Relaxed structures: Im-3m Na(100) on Pnma SrNbO3(010)

2 cells of Na(100) on 1 of SrNbO3(010), with [011] along [100]; the film is strained by −3.9% and −4.1% in the plane and +6.8% along its normal. The learned potential PET-MAD placed the film on the substrate, for up to three pairs of terminations. DFT then relaxed up to 6 Å on each side of the interface, with the rest of the substrate held and the rest of the film rigid, and the same atoms of each slab alone.

The interface (12 Na, 6 Nb, 18 O and 6 Sr atoms), relaxed in r2SCAN+rVV10:
42
Lattice="5.6759 0 0 0 5.6838 0 0 0 35.84" pbc="T T F"
O 0.062 0.276 6.517
O 2.923 2.554 6.517
Sr 2.696 0.089 6.676
Sr 5.523 2.749 6.677
O 1.268 4.12 8.35
O 4.104 4.405 8.355
Nb 2.821 2.851 8.502
Nb 5.66 5.675 8.502
O 1.55 1.28 8.692
O 4.391 1.563 8.701
O 2.805 3.05 10.52
O 5.65 5.47 10.521
Sr 2.918 0.006 10.575
Sr 0.081 2.835 10.578
O 1.567 1.274 12.412
O 4.404 1.566 12.41
Nb 2.842 2.845 12.549
Nb 0.004 5.679 12.549
O 1.268 4.11 12.678
O 4.107 4.414 12.675
O 0.01 0.172 14.546
O 2.85 2.67 14.547
Sr 2.789 0.005 14.625
Sr 5.626 2.841 14.626
Nb 5.637 0.013 16.548
Nb 2.799 2.838 16.547
O 1.382 4.257 16.467
O 4.22 4.276 16.467
O 1.391 1.425 16.641
O 4.229 1.424 16.642
Na 2.797 0.037 18.227
Na 5.635 2.821 18.226
Na 2.813 2.885 20.493
Na 5.651 5.669 20.493
Na 2.815 0.031 22.795
Na 5.653 2.852 22.795
Na 5.654 0.023 25.161
Na 2.816 2.865 25.161
Na 2.808 0.012 27.383
Na 5.646 2.854 27.383
Na 5.648 0.015 29.639
Na 2.81 2.857 29.639

The slab of Pnma SrNbO3(010) alone (6 Nb, 18 O and 6 Sr atoms), relaxed in r2SCAN+rVV10:
30
Lattice="5.6759 0 0 0 5.6838 0 0 0 24" pbc="T T F"
O 0.062 0.276 6.98
O 2.923 2.554 6.98
Sr 2.696 0.089 7.139
Sr 5.523 2.749 7.141
O 1.268 4.12 8.813
O 4.104 4.405 8.818
Nb 2.821 2.851 8.965
Nb 5.66 5.675 8.965
O 1.55 1.28 9.156
O 4.391 1.563 9.165
Sr 2.918 0.006 11.038
Sr 0.081 2.835 11.041
O 2.805 3.05 10.983
O 5.65 5.47 10.984
O 1.557 1.282 12.881
O 4.395 1.557 12.878
Nb 2.842 2.848 13.005
Nb 0.004 5.676 13.005
O 1.275 4.116 13.128
O 4.113 4.407 13.125
O 0.004 0.136 15.014
O 2.845 2.704 15.014
Sr 5.652 2.849 15.166
Sr 2.814 5.678 15.165
Nb 5.66 0.018 16.942
Nb 2.823 2.825 16.942
O 1.406 4.262 16.91
O 4.243 4.266 16.913
O 1.405 1.424 17.046
O 4.244 1.42 17.046

The strained slab of Im-3m Na(100) alone (12 Na atoms), relaxed in r2SCAN+rVV10:
12
Lattice="5.6759 0 0 0 5.6838 0 0 0 25.6" pbc="T T F"
Na 2.818 0.021 7.121
Na 5.657 2.863 7.121
Na 5.653 0.023 9.422
Na 2.818 2.867 9.422
Na 2.814 0.028 11.661
Na 5.654 2.868 11.662
Na 5.653 0.03 13.928
Na 2.815 2.872 13.928
Na 2.807 0.018 16.15
Na 5.645 2.86 16.15
Na 5.647 0.021 18.406
Na 2.809 2.863 18.406

The interface (12 Na, 6 Nb, 18 O and 6 Sr atoms), relaxed in r2SCAN+rVV10:
42
Lattice="5.6759 0 0 0 5.6838 0 0 0 38.4" pbc="T T F"
O 1.391 1.431 7.517
O 4.231 1.425 7.521
Nb 5.648 0.024 7.592
Nb 2.81 2.834 7.591
O 1.398 4.272 7.626
O 4.234 4.267 7.623
Sr 5.636 2.855 9.411
Sr 2.797 5.68 9.412
O 5.674 0.112 9.53
O 2.835 2.727 9.528
O 1.26 4.108 11.436
O 4.098 4.42 11.434
Nb 2.837 2.849 11.537
Nb 5.674 5.68 11.537
O 1.567 1.271 11.653
O 4.404 1.574 11.654
Sr 2.9 0.004 13.518
Sr 0.062 2.838 13.519
O 2.826 3.027 13.557
O 5.647 5.504 13.557
O 1.55 1.29 15.385
O 4.388 1.559 15.411
Nb 5.67 0 15.583
Nb 2.832 2.848 15.584
O 1.28 4.131 15.686
O 4.119 4.401 15.709
Sr 5.622 2.78 17.45
Sr 2.759 0.07 17.451
O 0.061 0.245 17.543
O 2.844 2.603 17.543
Na 5.656 0.009 19.902
Na 2.821 2.841 19.902
Na 5.667 2.859 22.025
Na 2.831 5.678 22.026
Na 5.674 0.013 24.376
Na 2.836 2.843 24.376
Na 2.838 0.008 26.728
Na 0 2.85 26.728
Na 2.829 2.838 28.95
Na 5.667 5.68 28.95
Na 5.67 2.841 31.205
Na 2.832 5.683 31.205

The slab of Pnma SrNbO3(010) alone (6 Nb, 18 O and 6 Sr atoms), relaxed in r2SCAN+rVV10:
30
Lattice="5.6759 0 0 0 5.6838 0 0 0 24" pbc="T T F"
O 1.391 1.431 6.978
O 4.231 1.425 6.982
Nb 5.648 0.024 7.053
Nb 2.81 2.834 7.052
O 1.398 4.272 7.087
O 4.234 4.267 7.084
Sr 5.636 2.855 8.872
Sr 2.797 5.68 8.873
O 5.674 0.112 8.991
O 2.835 2.727 8.989
O 1.26 4.108 10.897
O 4.098 4.42 10.895
Nb 2.837 2.849 10.998
Nb 5.674 5.68 10.998
O 1.567 1.271 11.114
O 4.404 1.574 11.115
Sr 2.905 0.006 12.974
Sr 0.068 2.838 12.974
O 2.808 3.032 13.027
O 5.645 5.497 13.027
O 1.585 1.24 14.862
O 4.423 1.605 14.863
Nb 2.811 2.847 15.056
Nb 5.649 5.682 15.056
O 1.212 4.076 15.185
O 4.051 4.452 15.186
Sr 2.691 0.086 16.923
Sr 5.529 2.759 16.924
O 0.063 0.265 17.005
O 2.9 2.581 17.005
